Relaxed surfaces of Ca3Cu2Zn2P4 (P-3m1)

Miller indices refer to the conventional cell with roughly a = 4.0 Å, c = 14.6 Å. A slab's termination, or an adsorbate's site, needn't be the most stable one. Unless it was free, the lattice is the bulk crystal's, which may come from another functional.

A (0001) slab (3 Ca, 2 Cu, 4 P and 2 Zn atoms), relaxed in RPBE:
11
Lattice="4.0842 0 0 -2.0421 3.537 0 0 0 28.1124" pbc="T T F"
Zn 0 2.358 7.716
P 2.042 1.179 8.105
Ca 0 0 10.059
Cu 2.042 1.179 12.039
P 0 2.358 12.053
Ca 0 0 14.056
P 2.042 1.179 16.059
Cu 0 2.358 16.074
Ca 0 0 18.053
P 0 2.358 20.007
Zn 2.042 1.179 20.397

A (0001) slab with O added as an adsorbate (9 Ca, 6 Cu, 1 O, 12 P and 6 Zn atoms), relaxed in RPBE with the first 24 atoms held:
34
Lattice="0 7.074 0 -6.1263 3.537 0 0 0 28.1124" pbc="T T F"
Zn -4.084 2.358 6.466
Zn 0 2.358 6.466
Zn -2.042 5.895 6.466
P -2.042 1.179 6.855
P -4.084 4.716 6.855
P 0 4.716 6.855
Ca 0 0 8.809
Ca -2.042 3.537 8.809
Ca -4.084 7.074 8.809
Cu -2.042 1.179 10.789
P -4.084 2.358 10.803
P 0 2.358 10.803
Cu -4.084 4.716 10.789
Cu 0 4.716 10.789
P -2.042 5.895 10.803
Ca 0 0 12.806
Ca -2.042 3.537 12.806
Ca -4.084 7.074 12.806
P -2.042 1.179 14.809
Cu -4.084 2.358 14.824
Cu 0 2.358 14.824
P -4.084 4.716 14.809
P 0 4.716 14.809
Cu -2.042 5.895 14.824
Ca -4.084 7.035 16.7
Ca -6.053 3.552 16.899
Ca -2.115 3.552 16.898
O -4.083 3.494 18.203
P -0.083 2.43 18.886
P -1.959 5.967 18.886
P -4.084 8.993 18.851
Zn -4.084 5.214 19.307
Zn -1.957 1.158 19.366
Zn -0.084 4.695 19.366

A (0001) slab with O added as an adsorbate (9 Ca, 6 Cu, 1 O, 12 P and 6 Zn atoms), relaxed in RPBE with the first 24 atoms held:
34
Lattice="0 7.074 0 -6.1263 3.537 0 0 0 28.1124" pbc="T T F"
Zn -4.084 2.358 6.466
Zn 0 2.358 6.466
Zn -2.042 5.895 6.466
P -2.042 1.179 6.855
P -4.084 4.716 6.855
P 0 4.716 6.855
Ca 0 0 8.809
Ca -2.042 3.537 8.809
Ca -4.084 7.074 8.809
Cu -2.042 1.179 10.789
P -4.084 2.358 10.803
P 0 2.358 10.803
Cu -4.084 4.716 10.789
Cu 0 4.716 10.789
P -2.042 5.895 10.803
Ca 0 0 12.806
Ca -2.042 3.537 12.806
Ca -4.084 7.074 12.806
P -2.042 1.179 14.809
Cu -4.084 2.358 14.824
Cu 0 2.358 14.824
P -4.084 4.716 14.809
P 0 4.716 14.809
Cu -2.042 5.895 14.824
Ca -0.013 0.025 16.796
Ca -2.027 3.513 16.795
Ca -4.055 7.09 16.812
P -4.079 2.401 18.674
P -2.003 5.879 18.671
P -6.086 5.919 18.879
Zn -4.01 4.738 19.084
Zn -6.071 8.309 19.087
Zn -2.361 8.069 19.439
O -0.81 1.882 20.191

A (0001) slab (9 Ca, 6 Cu, 12 P and 6 Zn atoms), relaxed in RPBE with the first 24 atoms held:
33
Lattice="0 7.074 0 -6.1263 3.537 0 0 0 28.1124" pbc="T T F"
Zn -4.084 2.358 6.466
Zn 0 2.358 6.466
Zn -2.042 5.895 6.466
P -2.042 1.179 6.855
P -4.084 4.716 6.855
P 0 4.716 6.855
Ca 0 0 8.809
Ca -2.042 3.537 8.809
Ca -4.084 7.074 8.809
Cu -2.042 1.179 10.789
P -4.084 2.358 10.803
P 0 2.358 10.803
Cu -4.084 4.716 10.789
Cu 0 4.716 10.789
P -2.042 5.895 10.803
Ca 0 0 12.806
Ca -2.042 3.537 12.806
Ca -4.084 7.074 12.806
P -2.042 1.179 14.809
Cu -4.084 2.358 14.824
Cu 0 2.358 14.824
P -4.084 4.716 14.809
P 0 4.716 14.809
Cu -2.042 5.895 14.824
Ca -2.042 3.536 16.804
Ca -4.084 7.073 16.804
Ca 0 7.073 16.805
P -4.084 2.357 18.762
P 0 2.358 18.76
P -2.042 5.895 18.76
Zn -4.084 4.716 19.146
Zn -6.126 8.252 19.146
Zn -2.042 8.252 19.147

A (0001) slab with CO added as an adsorbate (1 C, 9 Ca, 6 Cu, 1 O, 12 P and 6 Zn atoms), relaxed in RPBE with the first 24 atoms held:
35
Lattice="0 7.074 0 -6.1263 3.537 0 0 0 28.1124" pbc="T T F"
Zn -4.084 2.358 6.466
Zn 0 2.358 6.466
Zn -2.042 5.895 6.466
P -2.042 1.179 6.855
P -4.084 4.716 6.855
P 0 4.716 6.855
Ca 0 0 8.809
Ca -2.042 3.537 8.809
Ca -4.084 7.074 8.809
Cu -2.042 1.179 10.789
P -4.084 2.358 10.803
P 0 2.358 10.803
Cu -4.084 4.716 10.789
Cu 0 4.716 10.789
P -2.042 5.895 10.803
Ca 0 0 12.806
Ca -2.042 3.537 12.806
Ca -4.084 7.074 12.806
P -2.042 1.179 14.809
Cu -4.084 2.358 14.824
Cu 0 2.358 14.824
P -4.084 4.716 14.809
P 0 4.716 14.809
Cu -2.042 5.895 14.824
Ca -6.108 3.548 16.804
Ca -2.061 3.548 16.804
Ca -4.084 7.052 16.803
P -0.011 2.363 18.734
P -2.032 5.9 18.73
P -4.084 9.422 18.736
Zn 0 4.715 19.125
Zn -2.042 8.252 19.125
Zn -4.084 4.723 19.285
C -4.095 4.64 21.457
O -4.111 4.524 22.593

A (0001) slab with CO added as an adsorbate (1 C, 9 Ca, 6 Cu, 1 O, 12 P and 6 Zn atoms), relaxed in RPBE with the first 24 atoms held:
35
Lattice="0 7.074 0 -6.1263 3.537 0 0 0 28.1124" pbc="T T F"
Zn -4.084 2.358 6.466
Zn 0 2.358 6.466
Zn -2.042 5.895 6.466
P -2.042 1.179 6.855
P -4.084 4.716 6.855
P 0 4.716 6.855
Ca 0 0 8.809
Ca -2.042 3.537 8.809
Ca -4.084 7.074 8.809
Cu -2.042 1.179 10.789
P -4.084 2.358 10.803
P 0 2.358 10.803
Cu -4.084 4.716 10.789
Cu 0 4.716 10.789
P -2.042 5.895 10.803
Ca 0 0 12.806
Ca -2.042 3.537 12.806
Ca -4.084 7.074 12.806
P -2.042 1.179 14.809
Cu -4.084 2.358 14.824
Cu 0 2.358 14.824
P -4.084 4.716 14.809
P 0 4.716 14.809
Cu -2.042 5.895 14.824
Ca -6.125 3.537 16.804
Ca -2.043 3.537 16.804
Ca -4.084 7.073 16.804
P -4.083 2.358 18.758
P 0 2.358 18.758
P -2.041 5.895 18.761
Zn -2.041 1.179 19.143
Zn -4.085 4.716 19.15
Zn -6.124 8.253 19.143
C -2.854 4.683 23.255
O -1.842 4.644 23.779

A (01-12) slab (24 Ca, 16 Cu, 32 P and 16 Zn atoms), relaxed in r2SCAN+rVV10:
88
Lattice="8.0067 0 0 0 16.1523 0 0 0 27.5451" pbc="T T F"
Ca 0 16.148 7.851
Cu 2.037 2.411 7.975
Cu 5.969 2.411 7.975
P 0 2.74 8.647
Zn 0 9.435 8.628
Zn 4.003 9.445 8.647
P 4.003 2.913 8.714
P 2.002 10.617 8.828
P 6.005 10.617 8.828
Ca 2.018 5.128 8.951
Ca 5.989 5.128 8.951
P 0 7.158 9.148
P 4.003 7.172 9.155
Ca 4.003 12.734 9.15
Ca 0 12.657 9.261
P 1.952 14.857 9.426
P 6.055 14.857 9.426
Zn 1.999 8.193 10.049
Zn 6.008 8.193 10.049
Cu 4.003 15.389 10.369
Cu 0 15.336 10.595
Ca 2.031 1.432 10.693
Ca 5.976 1.432 10.693
Cu 0 3.738 10.771
Cu 4.003 3.795 10.834
Zn 2.001 10.886 11.253
Zn 6.006 10.886 11.253
P 1.984 4.249 11.831
P 6.023 4.249 11.831
P 0 11.992 12.049
P 4.003 12 12.006
Ca 0 6.531 12.063
Ca 4.003 6.538 12.067
Ca 2.027 14.102 12.317
Ca 5.98 14.102 12.317
P 1.998 8.629 12.394
P 6.009 8.629 12.394
P 4.003 0.217 12.537
P 0 0.244 12.611
Zn 0 9.757 13.141
Zn 4.003 9.755 13.113
Cu 2.02 0.697 13.628
Cu 5.986 0.697 13.628
Ca 0 2.973 13.772
Ca 4.003 2.981 13.773
Cu 1.983 5.256 13.917
Cu 6.024 5.256 13.917
Zn 4.003 12.348 14.404
Zn 0 12.35 14.432
P 4.003 5.71 14.934
P 0 5.736 15.008
Ca 1.976 8.003 15.228
Ca 6.03 8.003 15.228
P 2.005 13.477 15.152
P 6.001 13.477 15.152
P 0 10.106 15.539
P 4.003 10.113 15.496
Ca 0 15.567 15.478
Ca 4.003 15.575 15.482
P 2.019 1.704 15.714
P 5.987 1.704 15.714
Zn 2.003 11.22 16.293
Zn 6.004 11.22 16.293
Cu 0 2.158 16.711
Cu 4.003 2.215 16.774
Ca 1.973 4.521 16.852
Ca 6.034 4.521 16.852
Cu 4.003 6.77 16.95
Cu 0 6.717 17.176
Zn 2.004 13.913 17.496
Zn 6.002 13.913 17.496
P 2.052 7.249 18.119
P 5.955 7.249 18.119
Ca 4.003 9.448 18.284
Ca 0 9.371 18.395
P 0 14.934 18.39
P 4.003 14.948 18.397
Ca 1.985 0.825 18.594
Ca 6.021 0.825 18.594
P 2.001 11.489 18.717
P 6.005 11.489 18.717
P 0 3.041 18.832
P 4.003 3.213 18.898
Zn 0 12.661 18.898
Zn 4.003 12.671 18.917
Cu 1.966 3.542 19.57
Cu 6.041 3.542 19.57
Ca 4.003 5.958 19.694

A (0001) slab (3 Ca, 2 Cu, 4 P and 2 Zn atoms), relaxed in r2SCAN+rVV10:
11
Lattice="4.0033 0 0 -2.0017 3.467 0 0 0 27.7959" pbc="T T F"
Zn 0 2.311 7.731
P 2.002 1.156 8.089
Ca 0 0 9.995
Cu 2.002 1.156 11.928
P 0 2.311 11.942
Ca 0 0 13.898
P 2.002 1.156 15.854
Cu 0 2.311 15.867
Ca 0 0 17.801
P 0 2.311 19.707
Zn 2.002 1.156 20.065

A (01-13) slab (12 Ca, 8 Cu, 16 P and 8 Zn atoms), relaxed in r2SCAN+rVV10:
44
Lattice="4.0033 0 0 -2.0017 17.9164 0 0 0 25.482" pbc="T T F"
Zn 2.002 7.534 7.927
P 0 8.713 7.94
Ca 2.002 10.934 7.895
P 0 13.009 7.939
Cu 0 0.431 8.499
Ca 0 15.791 8.691
P 2.002 5.346 8.815
Cu 2.002 13.702 8.783
Ca 0 3.335 8.944
P 2.002 0.899 9.116
Zn 0 6.553 9.516
Zn 0 9.405 10.264
P 2.002 15.074 10.693
Ca 0 12.699 10.809
P 2.002 10.591 10.868
Cu 2.002 2.265 10.999
Ca 2.002 17.897 11.424
Cu 0 15.66 11.677
Ca 2.002 5.244 11.777
P 0 7.322 11.779
P 0 2.916 11.92
Zn 2.002 8.582 12.311
Zn 2.002 11.348 13.171
P 0 17.013 13.562
P 0 12.607 13.703
Ca 2.002 14.685 13.705
Cu 0 4.27 13.805
Ca 2.002 2.032 14.058
Cu 2.002 17.664 14.483
P 2.002 9.338 14.614
Ca 0 7.23 14.673
P 2.002 4.855 14.789
Zn 0 10.524 15.218
Zn 0 13.376 15.966
P 0 1.114 16.366
Ca 0 16.594 16.538
Cu 2.002 6.227 16.699
P 2.002 14.583 16.667
Ca 0 4.138 16.791
Cu 2.002 1.582 16.983
P 0 6.92 17.543
P 0 11.217 17.542
Ca 2.002 8.995 17.587
Zn 2.002 12.395 17.555

A (10-13) slab (12 Ca, 8 Cu, 16 P and 8 Zn atoms), relaxed in r2SCAN+rVV10:
44
Lattice="4.0033 0 0 2.0017 17.9164 0 0 0 26.2932" pbc="T T F"
P 2.002 3.795 7.375
Cu 2.002 16.583 8.385
Ca 2.002 1.16 8.523
Zn 4.003 3.544 8.512
Ca 2.002 13.645 8.807
P 4.003 11.64 8.862
P 4.003 16.152 9.025
Zn 2.002 5.313 9.114
Ca 4.003 8.826 9.585
Cu 2.002 10.899 9.669
P 4.003 5.998 10.218
P 4.003 1.906 10.394
Cu 4.003 14.791 10.921
Ca 2.002 17.063 11.295
P 2.002 9.542 11.57
Zn 2.002 1.798 11.735
Zn 4.003 4.037 11.659
Ca 4.003 11.878 11.737
P 2.002 14.184 11.875
Ca 2.002 6.667 12.264
Cu 4.003 8.882 12.525
P 2.002 3.906 13.041
P 4.003 17.838 13.252
Cu 2.002 12.862 13.768
Ca 4.003 15.077 14.029
P 4.003 7.56 14.418
Zn 2.002 2.03 14.559
Ca 2.002 9.866 14.556
Zn 2.002 17.707 14.634
P 4.003 12.202 14.723
Ca 4.003 4.681 14.998
Cu 2.002 6.953 15.372
P 4.003 1.922 15.9
P 2.002 15.746 16.075
Cu 4.003 10.845 16.624
Ca 2.002 12.918 16.708
Zn 4.003 16.431 17.179
P 2.002 5.592 17.268
P 2.002 10.104 17.431
Ca 4.003 8.099 17.486
Zn 4.003 0.283 17.781
Ca 2.002 2.668 17.77
Cu 4.003 5.161 17.908
P 2.002 0.032 18.918

A (10-11) slab (12 Ca, 8 Cu, 16 P and 8 Zn atoms), relaxed in r2SCAN+rVV10:
44
Lattice="4.0033 0 0 2.0017 14.9946 0 0 0 30.0776" pbc="T T F"
Ca 4.003 3.758 7.824
Cu 2.002 1.532 8.444
P 2.002 5.269 8.996
P 4.003 1.307 9.259
Zn 2.002 7.431 9.931
Ca 4.003 13.968 9.982
Zn 4.003 5.608 10.399
P 4.003 8.138 10.843
P 2.002 12.192 10.801
Ca 2.002 3.002 11.003
Cu 4.003 0.753 11.535
Cu 4.003 11.76 11.813
Ca 2.002 9.67 12.335
P 4.003 4.456 12.478
P 2.002 0.606 12.657
Zn 4.003 6.949 12.966
Ca 2.002 13.381 13.392
Zn 2.002 4.9 13.759
P 4.003 11.17 14.056
P 2.002 7.34 14.242
Ca 4.003 2.212 14.272
Cu 2.002 0.093 14.915
Cu 2.002 10.893 15.162
P 2.002 3.647 15.835
Ca 4.003 8.775 15.805
P 2.002 14.811 16.022
Zn 2.002 6.087 16.319
Ca 4.003 12.6 16.685
Zn 4.003 4.038 17.111
P 2.002 10.38 17.421
P 4.003 6.531 17.6
Ca 2.002 1.316 17.743
Cu 2.002 14.221 18.264
Cu 4.003 10.234 18.543
Ca 2.002 7.984 19.074
P 4.003 2.849 19.234
P 4.003 13.789 19.277
Zn 4.003 5.378 19.678
Zn 2.002 3.556 20.147
Ca 2.002 12.013 20.095
P 4.003 9.68 20.818
P 2.002 5.717 21.081
Cu 2.002 9.455 21.634
Ca 4.003 7.228 22.253

A (11-26) slab (21 Ca, 14 Cu, 28 P and 14 Zn atoms), relaxed in r2SCAN+rVV10:
77
Lattice="6.934 0 0 0 18.896 0 0 0 26.3321" pbc="T T F"
P 2.409 4.36 7.431
Ca 3.664 1.741 7.985
P 4.619 17.924 8.246
Zn 4.542 4.749 8.256
Ca 3.336 15.036 8.6
Cu 2.475 17.696 8.567
P 2.31 12.377 8.819
P 5.898 3.053 9.068
Ca 3.569 9.522 9.143
Cu 4.457 12.147 9.125
Zn 2.453 5.903 9.18
Zn 1.264 3.465 9.271
P 4.642 6.876 9.404
Ca 6.865 0.371 9.507
Cu 5.696 16.515 9.717
P 1.051 16.552 9.805
Ca 0.051 13.754 10.085
Cu 1.224 10.964 10.269
P 5.881 11.013 10.362
P 2.345 1.795 10.596
Zn 5.814 5.035 10.628
Ca 6.895 8.217 10.686
Zn 4.672 2.371 11.046
P 1.133 5.649 11.095
Ca 3.516 18.102 11.122
P 4.594 15.254 11.301
Cu 2.283 15.332 11.368
Ca 3.422 12.555 11.702
P 2.34 9.699 11.829
Cu 4.649 9.75 11.877
Zn 2.284 3.768 12.1
Ca 3.485 6.954 12.146
P 5.797 0.575 12.209
Zn 1.178 1.089 12.593
P 4.606 4.332 12.598
Ca 6.911 16.83 12.567
P 1.119 14.044 12.905
Cu 5.743 14.061 12.907
Ca 0 11.263 13.166
Cu 1.191 8.464 13.425
P 5.815 8.481 13.427
Zn 5.756 2.54 13.739
P 2.328 18.193 13.734
Ca 0.023 5.695 13.765
P 1.137 3.054 14.123
Ca 3.449 15.572 14.186
Zn 4.65 18.757 14.232
Cu 2.285 12.775 14.455
P 4.594 12.826 14.503
Ca 3.512 9.97 14.63
Cu 4.651 7.193 14.965
P 2.34 7.271 15.031
Ca 3.418 4.423 15.21
P 5.801 16.876 15.237
Zn 2.262 1.258 15.286
Ca 0.039 14.308 15.646
P 4.589 1.834 15.736
Zn 1.12 17.491 15.705
P 1.053 11.512 15.97
Cu 5.71 11.561 16.063
Ca 6.883 8.771 16.247
P 5.883 5.973 16.527
Cu 1.238 6.011 16.615
Ca 0.069 3.258 16.825
P 2.292 15.649 16.929
Zn 5.67 0.164 17.061
Cu 2.477 10.378 17.208
Ca 3.365 13.003 17.189
Zn 4.481 16.622 17.152
P 1.036 0.577 17.264
P 4.624 10.148 17.513
Ca 3.598 7.489 17.732
Cu 4.459 4.829 17.765
P 2.315 4.601 18.086
Zn 2.392 17.776 18.077
Ca 3.27 1.888 18.347
P 4.525 18.165 18.901

A (31-42) slab (33 Ca, 22 Cu, 44 P and 22 Zn atoms), relaxed in r2SCAN+rVV10:
121
Lattice="14.4342 0 0 -6.662 14.7145 0 0 0 27.3447" pbc="T T F"
Ca 0.255 3.946 7.783
Cu 2.486 1.785 8.213
P 2.287 5.67 8.34
P 4.632 1.771 8.504
Ca 10.63 3.701 8.778
Ca -0.254 14.295 8.818
Zn 2.283 7.944 8.989
Cu 12.887 1.678 9.174
P -1.637 5.4 9.259
P 4.512 8.675 9.338
P 0.626 1.642 9.377
Zn 4.258 6.338 9.402
P 2.228 13.192 9.357
Ca 6.604 3.515 9.542
Cu 8.978 0.826 9.89
Ca -3.864 14.18 9.884
Zn -1.571 7.632 9.971
Zn 0.661 6.001 10.106
P 8.855 5.279 10.178
Cu 4.162 12.552 10.151
P 0.506 8.589 10.319
Ca 6.642 10.379 10.348
P -1.675 12.47 10.319
Ca 2.888 3.559 10.381
P 11.113 1.556 10.461
Cu 4.979 1.408 10.763
Cu 0.575 12.357 10.815
Zn 9 7.486 10.926
Ca 6.733 14.184 10.928
Zn 11.132 5.79 11.063
Ca 2.717 10.265 11.082
P 8.816 12.209 11.182
P 5.048 5.193 11.283
P -3.343 8.379 11.266
P 7.213 1.436 11.38
Ca -1.06 3.445 11.433
Zn 4.965 7.799 11.536
Cu 1.123 1.4 11.67
Cu -3.383 12.062 11.792
Zn 7.243 5.711 11.99
Ca -1.149 10.168 12.031
P 5.051 12.03 12.142
Ca 2.771 14.071 12.058
Ca 9.423 3.225 12.244
P 7.217 8.265 12.245
P 3.314 1.299 12.319
P 1.148 5.063 12.255
Zn 1.095 7.594 12.462
Cu 11.678 1.306 12.718
Ca -1.137 13.948 12.703
Cu 7.246 11.958 12.828
Zn 3.341 5.722 12.946
Ca 9.444 9.972 13.094
P 1.109 11.868 13.052
Ca 5.522 3.115 13.217
P 11.677 4.885 13.219
P 3.313 8.194 13.223
P -0.528 1.182 13.283
Zn -2.793 7.383 13.424
Cu 7.762 1.227 13.634
Cu 3.342 11.728 13.711
Ca -4.996 13.835 13.672
Zn -0.538 5.572 13.921
P 7.79 4.761 14.122
P -0.574 8.07 14.126
Ca 5.582 9.84 14.127
P -2.803 11.773 14.062
P 9.994 1.087 14.293
Ca 1.66 2.983 14.251
Zn 7.763 7.233 14.399
Cu 3.857 0.997 14.517
Cu -0.575 11.649 14.626
Ca 5.578 13.722 14.642
Zn 10.009 5.361 14.883
P 7.789 11.656 15.026
P 3.886 4.69 15.1
P 9.955 7.892 15.089
Ca 1.68 9.73 15.1
P 6.053 0.925 15.202
Ca 12.253 2.787 15.313
Ca 1.67 13.598 15.287
Zn 3.86 7.244 15.355
Cu 0.052 0.893 15.553
Cu -4.454 11.555 15.675
Zn 6.138 5.156 15.809
Ca -2.271 9.51 15.912
P 3.891 11.519 15.965
P 0.012 4.576 16.079
P 6.055 7.762 16.062
P 2.287 0.746 16.163
Ca 8.387 2.69 16.263
Zn -0.029 7.165 16.282
Zn 2.103 5.469 16.419
Ca -2.292 13.486 16.416
Cu 10.529 0.598 16.529
Cu 6.124 11.547 16.582
P -0.01 11.399 16.884
P 12.779 0.485 17.026
Ca 4.462 2.576 16.997
P 10.598 4.366 17.026
Ca 8.215 9.396 16.963
Cu 6.942 0.403 17.194
Zn 10.442 6.954 17.239
P 2.248 7.676 17.166
Zn -1.76 5.323 17.374
Cu 2.125 12.129 17.455
Ca 8.305 13.49 17.461
Ca 4.499 9.44 17.802
Zn 6.846 6.617 17.943
P 6.591 4.28 18.007
P -3.957 11.313 17.968
P 2.213 14.478 17.988
P -1.694 7.556 18.086
Cu -1.784 11.277 18.17
Zn 8.82 5.011 18.356
Ca 4.695 13.374 18.527
Ca 0.473 9.254 18.567
P 6.471 11.184 18.841
P 8.816 7.285 19.005
Cu 8.617 11.17 19.132
Ca -3.586 9.009 19.562

A (21-31) slab (24 Ca, 16 Cu, 32 P and 16 Zn atoms), relaxed in r2SCAN+rVV10:
88
Lattice="10.5918 0 0 3.7828 14.647 0 0 0 26.0669" pbc="T T F"
Ca 10.84 3.944 7.747
P 2.315 5.725 8.043
Cu 2.53 1.861 8.107
P 4.714 1.866 8.2
Ca 10.327 14.366 8.432
Zn 2.351 8.017 8.613
P 4.594 8.778 8.739
P 12.832 13.276 8.756
Ca 6.783 3.684 8.934
Zn 4.369 6.443 8.902
Cu 9.215 1.011 9.173
P 9.068 5.487 9.278
Cu 4.245 12.69 9.402
P 0.778 1.817 9.47
Ca 6.777 10.538 9.465
Zn 11.438 6.101 9.927
Zn 9.231 7.716 9.944
Ca 6.869 14.409 9.855
P 8.999 12.418 10.011
Ca 3.107 3.733 10.125
P 11.293 8.731 10.07
Cu 5.294 1.657 10.425
Cu 11.324 12.438 10.37
Ca 2.964 10.417 10.574
P 7.568 1.66 10.81
P 5.35 5.393 10.752
Zn 5.257 7.99 10.922
Zn 7.605 5.966 11.216
Ca 9.837 3.526 11.346
P 5.333 12.274 11.319
P 7.559 8.524 11.394
Ca 13.621 14.287 11.355
Cu 1.52 1.632 11.686
Cu 7.574 12.251 11.795
Ca 9.83 10.309 11.954
P 3.779 1.528 12.131
P 1.531 5.268 12.065
Zn 12.071 7.792 12.193
Ca 9.833 14.146 12.345
Zn 3.774 5.98 12.537
P 12.082 12.119 12.601
Ca 6.036 3.433 12.742
P 3.749 8.467 12.731
Cu 8.326 1.571 13.015
Cu 3.779 12.021 13.052
P 8.356 5.125 13.336
Ca 6.069 10.159 13.325
P 10.615 1.473 13.465
Zn 8.331 7.612 13.53
Ca 6.055 14.093 13.722
Zn 10.625 5.8 13.874
P 8.326 12.064 13.936
P 10.574 8.324 14.002
Ca 2.275 3.283 14.113
Cu 4.531 1.341 14.272
Cu 10.585 11.96 14.381
P 6.772 1.318 14.748
P 4.546 5.068 14.672
Ca 12.86 10.066 14.721
Ca 12.859 13.952 14.712
Zn 4.499 7.626 14.851
Zn 6.848 5.602 15.145
P 6.755 8.198 15.315
P 4.537 11.932 15.257
Ca 9.141 3.175 15.493
Cu 6.811 11.935 15.642
Cu 0.781 1.154 15.697
Ca 8.998 9.859 15.942
P 11.404 4.861 15.997
P 3.106 1.174 16.055
Zn 2.874 5.875 16.123
Zn 11.259 7.491 16.14
Ca 9.018 13.83 16.212
Ca 5.328 3.054 16.602
P 11.327 11.775 16.597
Cu 7.86 0.902 16.665
P 3.037 8.105 16.789
Cu 13.482 12.581 16.894
Ca 5.322 9.908 17.133
Zn 7.736 7.149 17.165
P 9.864 0.315 17.311
P 7.511 4.814 17.328
Zn 9.754 5.574 17.454
Ca 5.561 13.873 17.635
P 7.391 11.725 17.867
P 9.79 7.867 18.024
Cu 9.574 11.731 17.96
Ca 11.857 9.648 18.32
